Relaxed structures from a DFT study of these cases, among others:
- the reaction ZrBr2* + F* + HBr(g) → ZrBr3* + HF(g) at a top Zr atom (originally bonded to 6 F) on β-ZrF4(-111)
- the reaction ZrBr3* + F* → Zr vacancy + ZrFBr3(g) at a top Zr atom (originally bonded to 6 F) on β-ZrF4(-111)
- the reaction Zr* + 4 F* → Zr vacancy + ZrF4(g) at a top Zr atom (originally bonded to 6 F) on β-ZrF4(-111)
- the reaction Zr* + 4 F* + 3 HBr(g) → Zr vacancy + ZrFBr3(g) + 3 HF(g) at a top Zr atom (originally bonded to 6 F) on β-ZrF4(-111)
- the etch reaction ZrF4(s) + 3 HBr(g) → ZrFBr3(g) + 3 HF(g) of bulk ZrF4 (C2/c)
- the reaction ZrBr2* + F* + SiBr4(g) → ZrBr3* + SiFBr3(g) at a top Zr atom (originally bonded to 6 F) on β-ZrF4(-111)
- the reaction Zr* + 4 F* + 3 SiBr4(g) → Zr vacancy + ZrFBr3(g) + 3 SiFBr3(g) at a top Zr atom (originally bonded to 6 F) on β-ZrF4(-111)
- a top Zr atom (originally bonded to 6 F) carrying 2 Br (the surface has 2 F fewer) on β-ZrF4(-111)

They can include metastable forms and reference structures, such as a clean host or a free molecule. Learned potentials proposed many of the starting structures, and made any amorphous part.

A slab (Br3F105Zr27), relaxed in r2SCAN+rVV10 with the first 40 atoms held:
135
Lattice="12.5928 0 0 -5.6259 14.2797 0 0 0 30" pbc="T T F"
F 6.562 5.092 6
F 6.148 13.282 6.018
F -0.37 8.184 6.238
F 1.135 10.67 6.421
F 6.27 8.835 6.526
F -0.159 4.394 6.559
F 0.443 13.901 6.705
F 3.51 0.959 6.776
F 0.489 1.557 6.794
F 4.364 11.042 6.801
F -3.847 11.376 6.829
F 8.179 2.036 6.931
F 2.119 6.652 6.933
F -2.265 6.295 7.135
F 5.268 2.695 7.272
Zr 12.093 0.12 7.498
Zr 0.02 9.569 7.461
F -1.667 10.677 7.642
F 10.385 1.208 7.726
Zr 5.885 4.556 7.659
F 4.163 5.598 7.713
Zr 5.387 9.849 7.846
Zr 4.942 0.502 7.925
Zr -1.109 5.087 8.024
F 9.955 3.728 8.215
F 3.912 8.376 8.154
F -2.123 13.208 8.306
F -4.617 13.315 8.34
F 6.993 10.913 8.529
F 7.528 3.866 8.616
F 1.436 8.527 8.563
Zr -3.421 11.593 8.655
F 5.202 13.104 8.728
Zr 8.681 2.07 8.759
F 0.542 6.084 8.799
Zr 2.582 6.747 8.757
F -1.248 8.412 8.835
F 6.688 1.378 8.873
F 6.454 6.139 8.859
F 0.396 10.797 9.154
F 6.294 8.593 9.311
F -3.418 9.599 9.377
F 8.811 0.09 9.455
F -0.135 1.022 9.487
F 3.95 1.595 9.53
F -0.354 3.659 9.482
F 4.39 10.835 9.534
F 0.048 13.407 9.453
F 5.027 3.986 9.567
F 2.657 4.777 9.648
F -1.967 6.075 9.771
F 4.332 6.822 10.07
F 8.29 7.26 10.122
F 10.345 2.116 10.243
F -1.768 11.539 10.171
F 2.141 12.143 10.186
Zr -2.43 8.004 10.397
Zr 4.067 12.689 10.379
F -4.289 12.033 10.602
F 1.662 2.648 10.654
Zr 6.25 7.15 10.705
F 7.935 2.664 10.761
Zr 3.641 3.179 10.788
F 1.869 7.246 10.79
Zr 0.132 11.908 10.834
Zr -0.358 2.291 11.067
F -0.497 7.899 11.101
F 5.941 12.811 11.109
F 6.802 5.182 11.201
F 0.79 9.928 11.426
F 5.598 2.813 11.635
F 5.637 9.001 11.559
F -2.524 9.385 11.803
F -0.442 13.775 11.825
F 0.336 0.476 11.882
F -0.812 4.198 11.885
F 3.644 14.054 11.902
F 4.011 11.327 11.993
F 9.235 4.336 12.072
F 3.552 4.682 12.105
F 3.488 1.695 12.19
F -2.592 6.762 12.151
F 3.111 8.94 12.176
F -3.083 13.586 12.313
F 5.074 6.696 12.411
F 7.454 7.423 12.4
Zr 7.297 3.648 12.458
Zr 1.058 8.163 12.457
F -1.006 11.422 12.529
F 1.433 12.062 12.504
Zr 7.55 12.755 12.513
F 10.876 1.832 12.628
F 0.773 2.683 13.043
F -0.125 6.473 13.017
F 6.29 11.119 13.071
F -3.77 11.163 13.058
Zr 4.728 9.712 13.239
F 8.125 1.989 13.291
Zr -1.828 5.234 13.337
F 2.315 6.701 13.367
F -0.743 8.851 13.53
F 5.536 13.523 13.548
Zr -1.479 14.264 13.515
F 5.596 4.269 13.612
F 7.839 5.214 13.815
Zr 9.759 0.622 13.881
F 1.568 9.593 13.949
Zr 4.085 5.777 14.025
Zr -2.124 10.376 13.989
F 9.087 8.76 14.051
F 5.185 1.456 14.16
F 6.439 8.904 14.224
F 10.13 3.698 14.311
F 2.957 3.951 14.341
F 4.11 8.118 14.311
F -4.724 13.198 14.32
F 2.896 13.293 14.257
F 0.267 13.307 14.376
F 2.595 1.027 14.518
Zr 7.773 7.26 14.508
F 3.63 10.858 14.507
F -2.127 12.589 14.476
Zr 1.567 11.668 14.569
F 9.778 6.432 14.688
F 5.913 6.422 14.866
Zr 1.456 2.684 15.01
F -0.273 10.891 14.968
Br 0.05 4.919 15.444
F 9.059 1.125 15.561
Br 11.963 1.286 15.681
F 3.546 5.938 15.817
F -2.638 10.33 15.797
F 7.875 7.545 16.354
F 1.886 11.841 16.409
Br 2.379 2.699 17.32

A slab (Br3F105Zr27), relaxed in r2SCAN+rVV10 with the first 40 atoms held:
135
Lattice="12.5928 0 0 -5.6259 14.2797 0 0 0 30" pbc="T T F"
F 6.562 5.092 6
F 6.148 13.282 6.018
F -0.37 8.184 6.238
F 1.135 10.67 6.421
F 6.27 8.835 6.526
F -0.159 4.394 6.559
F 0.443 13.901 6.705
F 3.51 0.959 6.776
F 0.489 1.557 6.794
F 4.364 11.042 6.801
F -3.847 11.376 6.829
F 8.179 2.036 6.931
F 2.119 6.652 6.933
F -2.265 6.295 7.135
F 5.268 2.695 7.272
Zr 12.093 0.12 7.498
Zr 0.02 9.569 7.461
F -1.667 10.677 7.642
F 10.385 1.208 7.726
Zr 5.885 4.556 7.659
F 4.163 5.598 7.713
Zr 5.387 9.849 7.846
Zr 4.942 0.502 7.925
Zr -1.109 5.087 8.024
F 9.955 3.728 8.215
F 3.912 8.376 8.154
F -2.123 13.208 8.306
F -4.617 13.315 8.34
F 6.993 10.913 8.529
F 7.528 3.866 8.616
F 1.436 8.527 8.563
Zr -3.421 11.593 8.655
F 5.202 13.104 8.728
Zr 8.681 2.07 8.759
F 0.542 6.084 8.799
Zr 2.582 6.747 8.757
F -1.248 8.412 8.835
F 6.688 1.378 8.873
F 6.454 6.139 8.859
F 0.396 10.797 9.154
F 6.303 8.59 9.299
F -3.423 9.602 9.374
F 0.064 13.389 9.425
F 8.814 0.091 9.458
F -0.151 1.014 9.486
F -0.338 3.638 9.452
F 4.4 10.835 9.54
F 3.971 1.577 9.58
F 4.998 3.99 9.551
F 2.644 4.781 9.666
F -1.964 6.069 9.765
F 4.337 6.826 10.068
F 8.296 7.251 10.099
F 10.336 2.123 10.248
F -1.764 11.536 10.161
F 2.155 12.137 10.193
Zr -2.431 8.001 10.396
Zr 4.08 12.692 10.382
F 1.668 2.62 10.64
F -4.259 12.088 10.617
Zr 6.262 7.153 10.697
F 7.912 2.658 10.765
Zr 3.628 3.191 10.802
F 1.871 7.248 10.802
Zr 0.143 11.899 10.824
Zr -0.363 2.298 11.055
F -0.502 7.866 11.113
F 5.954 12.807 11.112
F 6.811 5.184 11.209
F 0.798 9.913 11.417
F 5.653 9.019 11.542
F 5.579 2.854 11.603
F -0.808 4.225 11.824
F -2.53 9.385 11.789
F -0.416 13.763 11.78
F 0.333 0.487 11.868
F 3.668 14.07 11.898
F 4.024 11.337 12.005
F 9.239 4.302 12.058
F 3.567 4.698 12.112
F -2.604 6.747 12.133
F 3.129 8.948 12.19
F 3.471 1.759 12.307
F 5.093 6.718 12.403
F 7.473 7.458 12.38
F -3.048 13.674 12.375
Zr 7.274 3.634 12.465
Zr 1.045 8.162 12.469
F -0.99 11.414 12.507
F 1.435 12.046 12.51
Zr -5.027 12.789 12.528
F 10.88 1.879 12.645
F 0.774 2.676 13.013
F -0.156 6.527 13.126
F 6.304 11.147 13.08
F -3.754 11.201 13.052
Zr 4.753 9.719 13.227
F 8.18 2.007 13.272
Zr -1.853 5.196 13.311
F 2.307 6.728 13.392
Zr 4.25 0.022 13.498
F -0.743 8.9 13.518
F 5.571 13.563 13.545
F 5.567 4.284 13.636
F 5.527 1.436 13.819
F 7.838 5.237 13.766
Zr 9.756 0.629 13.877
Zr 4.104 5.841 14.035
F 1.581 9.582 13.96
Zr -2.108 10.417 13.998
F 9.108 8.797 14.053
F 6.458 8.923 14.209
F 2.94 13.256 14.227
F 2.743 4.175 14.337
F 4.134 8.106 14.31
F -4.699 13.255 14.33
F 10.006 3.773 14.381
F -2.062 12.587 14.427
F 0.305 13.311 14.393
F -0.226 4.55 14.523
Zr 7.814 7.278 14.486
F 3.652 10.831 14.521
Zr 1.6 11.654 14.572
F 9.812 6.446 14.667
F 5.963 6.452 14.848
Zr 1.133 3.088 15.016
F -0.244 10.898 14.979
F 8.994 1.077 15.547
Br 2.917 1.166 15.582
Br 11.862 1.399 15.688
F -2.627 10.378 15.805
F 3.669 5.961 15.858
F 7.916 7.561 16.333
F 1.916 11.85 16.41
Br 1.277 4.053 17.301

A slab (Br3F105Zr27), relaxed in r2SCAN+rVV10 with the first 40 atoms held:
135
Lattice="12.5928 0 0 -5.6259 14.2797 0 0 0 30" pbc="T T F"
F 6.562 5.092 6
F 6.148 13.282 6.018
F -0.37 8.184 6.238
F 1.135 10.67 6.421
F 6.27 8.835 6.526
F -0.159 4.394 6.559
F 0.443 13.901 6.705
F 3.51 0.959 6.776
F 0.489 1.557 6.794
F 4.364 11.042 6.801
F -3.847 11.376 6.829
F 8.179 2.036 6.931
F 2.119 6.652 6.933
F -2.265 6.295 7.135
F 5.268 2.695 7.272
Zr 12.093 0.12 7.498
Zr 0.02 9.569 7.461
F -1.667 10.677 7.642
F 10.385 1.208 7.726
Zr 5.885 4.556 7.659
F 4.163 5.598 7.713
Zr 5.387 9.849 7.846
Zr 4.942 0.502 7.925
Zr -1.109 5.087 8.024
F 9.955 3.728 8.215
F 3.912 8.376 8.154
F -2.123 13.208 8.306
F -4.617 13.315 8.34
F 6.993 10.913 8.529
F 7.528 3.866 8.616
F 1.436 8.527 8.563
Zr -3.421 11.593 8.655
F 5.202 13.104 8.728
Zr 8.681 2.07 8.759
F 0.542 6.084 8.799
Zr 2.582 6.747 8.757
F -1.248 8.412 8.835
F 6.688 1.378 8.873
F 6.454 6.139 8.859
F 0.396 10.797 9.154
F 6.299 8.585 9.305
F 8.805 0.079 9.447
F -0.094 1.099 9.395
F -3.414 9.618 9.389
F 0.068 13.374 9.412
F -0.332 3.706 9.491
F 4.394 10.826 9.537
F 3.98 1.604 9.563
F 5.018 4.004 9.583
F 2.683 4.817 9.74
F -1.964 6.087 9.77
F 4.337 6.843 10.064
F 8.307 7.275 10.119
F 10.364 2.124 10.167
F -1.771 11.548 10.165
F 2.153 12.12 10.19
Zr -2.417 8.011 10.426
Zr 4.068 12.689 10.373
F 1.697 2.652 10.643
Zr 6.261 7.134 10.702
F -4.277 12.055 10.687
F 7.947 2.629 10.758
Zr 3.67 3.182 10.847
F 1.867 7.262 10.805
Zr 0.143 11.899 10.828
Zr -0.344 2.31 11.011
F -0.499 7.861 11.14
F 5.974 12.708 11.081
F 6.864 5.178 11.185
F 0.753 9.917 11.446
F 5.649 8.997 11.547
F 5.626 2.841 11.636
F 0.318 0.4 11.661
F -2.544 9.435 11.808
F -0.37 13.778 11.762
F -0.735 4.187 11.932
F 3.694 14.037 11.884
F 9.291 4.319 11.976
F 4.024 11.34 12.004
F 3.515 1.654 12.227
F -2.578 6.761 12.172
F 3.121 8.969 12.176
F 3.491 4.551 12.316
F 5.074 6.631 12.387
F 7.456 7.461 12.388
F -3.059 13.577 12.364
F 10.848 1.82 12.487
Zr 7.359 3.644 12.458
Zr 1.066 8.147 12.492
F -1.032 11.494 12.529
F 1.44 12.034 12.511
Zr 7.542 12.814 12.488
F 0.768 2.41 12.955
F 6.338 11.165 13.082
F -0.135 6.5 13.161
Zr 4.768 9.741 13.21
F 8.157 1.938 13.279
F -3.827 11.322 13.295
Zr -1.856 5.173 13.362
F 2.354 6.709 13.384
F -0.729 8.91 13.521
F 5.578 13.489 13.495
Zr -1.351 14.236 13.498
F 5.744 4.306 13.596
F 7.963 5.295 13.734
Zr 9.823 0.66 13.879
F 5.414 1.413 13.979
F -3.46 8.817 14.047
F 1.614 9.578 13.976
Zr -2.078 10.427 14.031
Zr 4.134 5.841 14.103
F 9.917 3.641 14.239
F 6.495 8.942 14.206
F 2.959 13.306 14.245
F -4.776 14.018 14.163
F 4.184 8.157 14.258
F 0.341 13.291 14.392
Zr 7.849 7.3 14.486
F 3.69 10.867 14.523
F -2.061 12.579 14.526
Zr 1.652 11.661 14.576
F 2.879 0.811 14.735
F 9.86 6.458 14.717
F 11.61 1.381 14.812
Zr 1.031 1.792 14.913
F 5.995 6.443 14.86
F -0.206 10.902 14.961
Br 3.216 3.533 15.225
Br -0.051 4.385 15.288
F 9.224 1.085 15.61
F 3.584 6.332 15.833
F -2.546 10.311 15.848
F 7.926 7.583 16.334
F 1.936 11.846 16.419
Br 0.964 1.346 17.353

A slab (Br3F105Zr27), relaxed in r2SCAN+rVV10 with the first 40 atoms held:
135
Lattice="12.5928 0 0 -5.6259 14.2797 0 0 0 30" pbc="T T F"
F 6.562 5.092 6
F 6.148 13.282 6.018
F -0.37 8.184 6.238
F 1.135 10.67 6.421
F 6.27 8.835 6.526
F -0.159 4.394 6.559
F 0.443 13.901 6.705
F 3.51 0.959 6.776
F 0.489 1.557 6.794
F 4.364 11.042 6.801
F -3.847 11.376 6.829
F 8.179 2.036 6.931
F 2.119 6.652 6.933
F -2.265 6.295 7.135
F 5.268 2.695 7.272
Zr 12.093 0.12 7.498
Zr 0.02 9.569 7.461
F -1.667 10.677 7.642
F 10.385 1.208 7.726
Zr 5.885 4.556 7.659
F 4.163 5.598 7.713
Zr 5.387 9.849 7.846
Zr 4.942 0.502 7.925
Zr -1.109 5.087 8.024
F 9.955 3.728 8.215
F 3.912 8.376 8.154
F -2.123 13.208 8.306
F -4.617 13.315 8.34
F 6.993 10.913 8.529
F 7.528 3.866 8.616
F 1.436 8.527 8.563
Zr -3.421 11.593 8.655
F 5.202 13.104 8.728
Zr 8.681 2.07 8.759
F 0.542 6.084 8.799
Zr 2.582 6.747 8.757
F -1.248 8.412 8.835
F 6.688 1.378 8.873
F 6.454 6.139 8.859
F 0.396 10.797 9.154
F -0.29 3.651 9.421
F 6.159 8.538 9.431
F -3.438 9.602 9.364
F 0.083 13.39 9.396
F 8.833 0.108 9.497
F -0.206 0.97 9.502
F 4.965 4.017 9.545
F 4.017 1.634 9.59
F 2.584 4.777 9.63
F 4.423 10.838 9.559
F -1.99 6.123 9.764
F 4.305 6.738 10.093
F 10.32 2.208 10.173
F -1.751 11.527 10.15
F 2.175 12.151 10.181
F 8.234 7.326 10.251
Zr -2.458 8.05 10.384
Zr 4.105 12.708 10.389
F 1.662 2.518 10.549
F -4.221 12.074 10.617
F 7.895 2.487 10.806
Zr 3.539 3.276 10.789
Zr 6.23 6.954 10.806
F 1.84 7.255 10.792
Zr 0.168 11.919 10.805
Zr -0.372 2.321 11.012
F -0.527 8.106 11.101
F 5.998 12.812 11.089
F 6.996 5.076 11.326
F 0.957 10.009 11.379
F -1.093 4.223 11.713
F 5.643 8.755 11.747
F -0.468 13.733 11.736
F 5.334 3.376 11.807
F 0.382 0.498 11.9
F -2.606 9.369 11.855
F 4 11.328 12.012
F 3.771 13.971 11.957
F -2.624 6.813 12.121
F 3.128 8.946 12.15
F 3.539 1.733 12.216
F 3.069 4.592 12.23
F -2.995 13.692 12.344
F 4.981 6.324 12.421
Zr 1.066 8.255 12.423
F 10.863 1.741 12.464
F -0.926 11.288 12.457
F 1.437 12.203 12.518
Zr -4.974 12.792 12.509
Zr 7.202 3.208 12.594
F 9.134 4.216 12.567
F 7.376 7.249 12.614
F -0.153 6.367 12.718
F 0.659 2.884 12.848
F 6.373 11.041 12.892
F -3.711 11.189 13.078
Zr 4.718 9.782 13.223
F 5.923 1.559 13.3
Zr -1.844 5.343 13.266
Zr 4.269 0.135 13.441
F 8.467 1.795 13.43
F 2.121 6.883 13.508
F -0.691 8.816 13.573
F 5.676 13.33 13.569
F 1.611 9.748 13.886
Zr 10.085 0.572 13.964
Zr -2.067 10.41 13.979
Zr 3.836 5.783 14.149
F 11.089 3.525 14.238
F 7.205 4.221 14.192
F 4.175 8.131 14.226
F -3.414 8.726 14.206
F 4.644 4.073 14.311
F -1.959 12.656 14.281
F -4.616 13.21 14.32
F 6.42 9.106 14.419
F 3.011 13.397 14.372
F 0.331 13.521 14.406
F 9.17 6.074 14.454
F -0.516 1.314 14.649
F 2.03 4.362 14.606
F 3.669 10.928 14.55
Zr 1.63 11.798 14.564
Zr 7.613 7.456 14.686
F 5.915 6.395 14.829
F -0.218 10.993 14.92
Zr 0.486 3.114 14.95
Br 2.853 1.386 15.261
Br -0.502 5.764 15.579
F 9.748 1.096 15.742
F -2.604 10.522 15.777
F 3.466 6.171 15.951
F 1.854 11.938 16.421
F 7.874 7.598 16.54
Br 0.383 2.763 17.404
